Relaxed structures from a DFT study of Se on O's site in ZnO (P63mc)

They can include metastable forms, forms that only their symmetry keeps from distorting, and reference structures, such as a clean host or a free molecule. Many lattices were held, and may come from another functional. Learned potentials proposed many of the starting structures, and made any amorphous part.

A supercell with the defect (69 O, 1 Se and 70 Zn atoms, charge +1, net moment 1 μB), relaxed in HSE06:
140
Lattice="0 11.2078 -5.2115 8.0885 -8.4059 -5.2115 -8.0885 -8.4059 -5.2115" pbc="T T T"
O -0.031 -9.297 -13.658
O 0.006 -3.75 -13.653
Zn -0.005 -7.443 -13.014
Zn -1.619 -4.658 -13.02
Zn 1.631 -4.667 -13.034
Zn -3.231 -1.852 -13.036
Zn 0.011 -1.892 -13.022
Zn 3.237 -1.884 -13.044
O 0.014 -13.078 -11.058
O -1.608 -10.27 -11.054
O -3.219 -7.482 -11.094
O 1.618 -4.67 -11.057
O -3.234 -1.851 -11.06
O -0.006 -1.882 -11.052
O 3.238 -1.88 -11.068
O -4.851 0.942 -11.057
O -1.613 0.926 -11.057
O 1.618 -10.263 -11.039
O 0 -7.469 -11.042
O 3.229 -7.477 -11.04
O -1.632 -4.673 -11.044
O 1.624 0.931 -11.015
O 4.848 0.934 -11.014
Zn -0.019 -14.927 -10.403
Zn -1.613 -12.142 -10.442
Zn 1.592 -12.119 -10.389
Zn -0.001 -9.334 -10.41
Zn -1.61 -6.533 -10.417
Zn 1.621 -6.531 -10.422
Zn -3.228 -3.71 -10.426
Zn 0 -3.748 -10.422
Zn 3.235 -3.741 -10.424
Zn 1.62 -0.961 -10.448
Zn 4.849 -0.954 -10.436
Zn -4.853 -0.929 -10.428
Zn -1.609 -0.938 -10.421
Zn -6.468 1.835 -10.398
Zn -3.229 1.824 -10.384
Zn -0.01 1.877 -10.441
Zn 3.235 1.868 -10.391
Zn 6.478 1.876 -10.431
O -1.594 -12.185 -8.467
Se -4.856 -6.533 -8.496
O 3.236 -3.728 -8.45
O -3.176 -3.624 -8.451
O 1.615 -0.968 -8.47
O 4.852 -0.954 -8.456
O -0.02 1.895 -8.466
O 6.478 1.89 -8.454
O -4.853 4.667 -8.482
O 1.6 4.69 -8.465
O 4.875 4.69 -8.465
O 1.617 -12.142 -8.424
O -3.179 -9.431 -8.449
O 0.021 -9.35 -8.43
O 3.235 -9.341 -8.42
O -1.524 -6.542 -8.445
O 1.654 -6.524 -8.447
O 4.814 -6.523 -8.447
O -0.004 -3.744 -8.447
O 6.475 -3.738 -8.446
O -6.519 -3.629 -8.446
O -4.854 -0.914 -8.447
O -1.584 -0.891 -8.45
O -6.47 1.869 -8.437
O -3.242 1.862 -8.422
O 3.231 1.871 -8.368
O -1.618 4.66 -8.42
Zn 1.55 0.891 -7.929
Zn 4.903 0.902 -7.898
Zn 3.237 3.811 -7.914
Zn -1.557 -10.351 -7.816
Zn -4.85 -10.278 -7.822
Zn 1.633 -10.281 -7.787
Zn 4.836 -10.281 -7.785
Zn 0.084 -7.481 -7.816
Zn 3.234 -7.477 -7.795
Zn -1.622 -4.671 -7.816
Zn 1.622 -4.659 -7.826
Zn 4.85 -4.657 -7.828
Zn -0.006 -1.883 -7.824
Zn 3.234 -1.872 -7.817
Zn 6.474 -1.876 -7.821
Zn -6.505 -1.767 -7.8
Zn -3.2 -1.764 -7.802
Zn -4.858 0.944 -7.797
Zn -1.614 0.96 -7.8
Zn -3.246 3.736 -7.823
Zn 0.007 3.745 -7.805
Zn -1.63 6.517 -7.799
Zn 1.616 6.553 -7.823
Zn -2.922 -7.661 -7.697
Zn -4.844 -4.274 -7.722
O 4.853 -4.657 -5.85
O 1.555 0.899 -5.929
O 3.234 3.795 -5.91
O -6.489 -7.488 -5.829
O -3.19 -7.502 -5.774
O 0.008 -7.466 -5.844
O 3.24 -7.478 -5.809
O 6.474 -7.468 -5.845
O -1.631 -4.678 -5.841
O 1.621 -4.657 -5.849
O -4.852 -4.632 -5.804
O -3.242 -1.858 -5.829
O -0.02 -1.876 -5.846
O 3.235 -1.854 -5.837
O -1.631 0.933 -5.828
Zn 3.198 1.878 -5.774
O -3.236 3.737 -5.844
O 0.015 3.733 -5.827
O -1.613 6.532 -5.828
O 1.615 6.557 -5.846
O -0.002 9.341 -5.843
Zn -4.837 -6.541 -5.249
Zn -1.582 -6.524 -5.17
Zn 1.616 -6.519 -5.229
Zn 4.862 -6.518 -5.229
Zn -3.205 -3.713 -5.175
Zn -0.005 -3.743 -5.228
Zn 3.237 -3.73 -5.217
Zn 1.601 -0.954 -5.228
Zn -4.855 -0.929 -5.185
Zn -1.621 -0.931 -5.2
Zn 4.86 -0.948 -5.212
Zn -3.249 1.874 -5.213
Zn -0.017 1.869 -5.216
Zn -1.619 4.661 -5.212
Zn 1.611 4.697 -5.212
Zn -0.005 7.474 -5.207
O -0.024 -3.783 -3.251
O 1.557 -1.043 -3.25
O -3.233 -3.735 -3.21
O 3.237 -3.738 -3.241
O -1.639 -0.945 -3.22
O -0.102 1.865 -3.24
Zn -0.066 -1.952 -2.603
Zn -1.71 0.922 -2.605
Zn 0.005 3.74 -2.611
Zn 1.277 0.72 -2.529
